Relaxed crystal structures

Er2WO6 (P2/c), relaxed in r2SCAN:
{"group": "P2/c", "cell": {"a": 7.559, "b": 5.286, "c": 11.255, "beta": 104.71}, "sites": [["Er", "2e", 0, 0.182, 0.25], ["Er", "2f", 0.5, 0.2381, 0.25], ["Er", "4g", 0.2976, 0.3144, 0.9219], ["W", "4g", 0.221, 0.2456, 0.6132], ["O", "4g", 0.0115, 0.1419, 0.8875], ["O", "4g", 0.133, 0.3477, 0.4507], ["O", "4g", 0.2111, 0.4845, 0.2292], ["O", "4g", 0.2865, 0.036, 0.7728], ["O", "4g", 0.3507, 0.0264, 0.07], ["O", "4g", 0.438, 0.4623, 0.6035]]}
